Relaxed surfaces of CsYZnTe3 (Cmcm)

Miller indices refer to the conventional cell with roughly a = 4.4 Å, b = 16.9 Å, c = 11.7 Å. A slab's termination, or an adsorbate's site, needn't be the most stable one. Unless it was free, the lattice is the bulk crystal's, which may come from another functional.

A (010) slab (4 Cs, 12 Te, 4 Y and 4 Zn atoms), relaxed in r2SCAN:
24
Lattice="4.4218 0 0 0 11.7264 0 0 0 33.6326" pbc="T T F"
Cs 0 8.795 8.626
Te 2.211 6.54 10.524
Te 2.211 11.05 10.524
Te 0 2.932 11.482
Zn 2.211 8.795 11.932
Y 0 0.058 12.578
Y 0 5.805 12.578
Zn 2.211 2.932 13.106
Te 0 8.795 13.533
Te 2.211 0.717 14.598
Te 2.211 5.146 14.598
Cs 2.211 8.795 16.722
Cs 0 2.932 16.911
Te 0 6.58 19.035
Te 0 11.009 19.035
Te 2.211 2.932 20.099
Zn 0 8.795 20.527
Y 2.211 5.921 21.055
Y 2.211 11.669 21.055
Zn 0 2.932 21.701
Te 2.211 8.795 22.15
Te 0 0.677 23.109
Te 0 5.187 23.109
Cs 2.211 2.932 25.006

A (010) slab (4 Cs, 12 Te, 4 Y and 4 Zn atoms), relaxed in r2SCAN:
24
Lattice="4.4218 0 0 0 11.7264 0 0 0 33.3111" pbc="T T F"
Cs 0 2.932 8.745
Te 0 6.501 10.304
Te 0 11.089 10.304
Te 2.211 2.932 11.551
Zn 0 8.795 11.581
Y 2.211 5.903 12.375
Y 2.211 11.687 12.375
Zn 0 2.932 13.209
Te 2.211 8.795 13.299
Te 0 0.651 14.471
Te 0 5.212 14.471
Cs 0 8.795 16.531
Cs 2.211 2.932 16.78
Te 2.211 6.514 18.84
Te 2.211 11.075 18.84
Te 0 2.932 20.012
Zn 2.211 8.795 20.102
Y 0 0.039 20.936
Y 0 5.824 20.936
Zn 2.211 2.932 21.73
Te 0 8.795 21.76
Te 2.211 0.638 23.007
Te 2.211 5.226 23.007
Cs 2.211 8.795 24.566

A (130) slab (6 Cs, 18 Te, 6 Y and 6 Zn atoms), relaxed in r2SCAN with the first 12 atoms held:
36
Lattice="10.8178 0 0 0 11.7264 0 0 0 26.0651" pbc="T T F"
Zn 4.552 8.795 11.683
Cs 8.835 8.795 12.209
Te 1.9 8.795 12.423
Te 5.656 6.558 12.541
Te 5.656 11.032 12.541
Y 2.684 0 13.033
Y 2.684 5.863 13.033
Te 10.53 0.694 13.525
Te 10.53 5.169 13.525
Te 3.469 2.932 13.642
Cs 7.352 2.932 13.857
Zn 0.817 2.932 14.382
Cs 0.65 8.795 8.637
Zn 7.195 8.795 8.679
Te 8.246 6.502 8.759
Te 8.246 11.088 8.759
Te 4.539 8.795 8.937
Y 5.46 5.87 9.702
Y 5.46 11.72 9.702
Te 2.47 0.674 10.003
Te 6.12 2.932 10.005
Cs 10.076 2.932 9.973
Te 2.47 5.19 10.003
Zn 3.569 2.932 10.836
Zn 1.8 8.795 15.229
Te 2.899 6.537 16.062
Cs 6.11 8.795 16.092
Te 10.067 8.795 16.06
Te 2.899 11.053 16.062
Y 10.726 0.006 16.364
Y 10.726 5.857 16.364
Te 0.83 2.932 17.129
Te 7.94 0.639 17.306
Te 7.94 5.225 17.306
Cs 4.719 2.932 17.429
Zn 8.992 2.932 17.386

A (011) slab (6 Cs, 18 Te, 6 Y and 6 Zn atoms), relaxed in r2SCAN:
36
Lattice="4.4218 0 0 0 20.7277 0 0 0 31.6171" pbc="T T F"
Zn 0 4.865 8.702
Te 2.211 6.221 8.91
Te 0 2.393 9.296
Te 2.211 12.081 10.381
Cs 0 8.822 10.936
Y 2.211 3.743 10.979
Y 0 14.14 11.154
Cs 0 19.234 11.196
Te 2.211 16.167 11.256
Te 0 5.053 12.729
Te 2.211 1.26 12.838
Zn 2.211 11.92 12.999
Zn 0 2.623 13.75
Te 0 13.27 14.015
Te 2.211 9.509 14.062
Te 0 19.066 15.225
Cs 2.211 15.938 15.687
Y 2.211 0.413 15.809
Y 0 10.777 15.809
Cs 2.211 5.615 15.93
Te 0 2.487 16.392
Te 0 8.283 17.602
Te 2.211 12.044 17.555
Zn 0 18.93 17.868
Zn 2.211 9.634 18.618
Te 2.211 20.293 18.779
Te 0 16.501 18.888
Cs 0 2.32 20.421
Te 2.211 5.386 20.361
Y 0 7.413 20.463
Y 2.211 17.81 20.638
Cs 0 12.731 20.681
Te 2.211 9.472 21.236
Te 0 19.16 22.321
Te 2.211 15.332 22.708
Zn 0 16.688 22.915

A (041) slab (6 Cs, 18 Te, 6 Y and 6 Zn atoms), relaxed in r2SCAN with the first 20 atoms held:
36
Lattice="4.4218 0 0 2.2109 24.9613 0 0 0 31.6636" pbc="T T F"
Te 2.211 7.205 12.961
Te 4.422 3.437 13.214
Y 4.422 0.343 13.284
Te 2.211 22.21 13.354
Te 4.422 18.442 13.607
Cs 4.422 10.097 14.363
Zn 4.422 22.771 14.896
Te 4.422 14.238 15.138
Y 2.211 19.795 15.291
Te 2.211 0.391 15.444
Zn 4.422 16.819 15.686
Cs 2.211 4.533 16.219
Te 4.422 21.148 16.976
Te 2.211 17.381 17.228
Y 2.211 14.286 17.299
Te 2.211 11.192 17.369
Te 4.422 7.424 17.621
Cs 2.211 24.04 18.378
Zn 4.422 11.754 18.911
Te 4.422 3.221 19.153
Cs 4.422 1.92 8.546
Te 2.211 4.734 9.601
Te 2.211 0.412 11.068
Y 4.422 5.839 11.526
Zn 2.211 2.975 11.648
Cs 2.211 15.76 12.568
Y 2.211 8.65 19.34
Te 4.422 14.354 19.432
Zn 4.422 5.785 19.781
Te 4.422 10.13 20.967
Te 2.211 6.363 21.298
Y 2.211 3.236 21.353
Te 4.422 24.921 21.441
Cs 2.211 12.877 22.079
Zn 4.422 0.942 22.404
Te 4.422 3.242 23.468
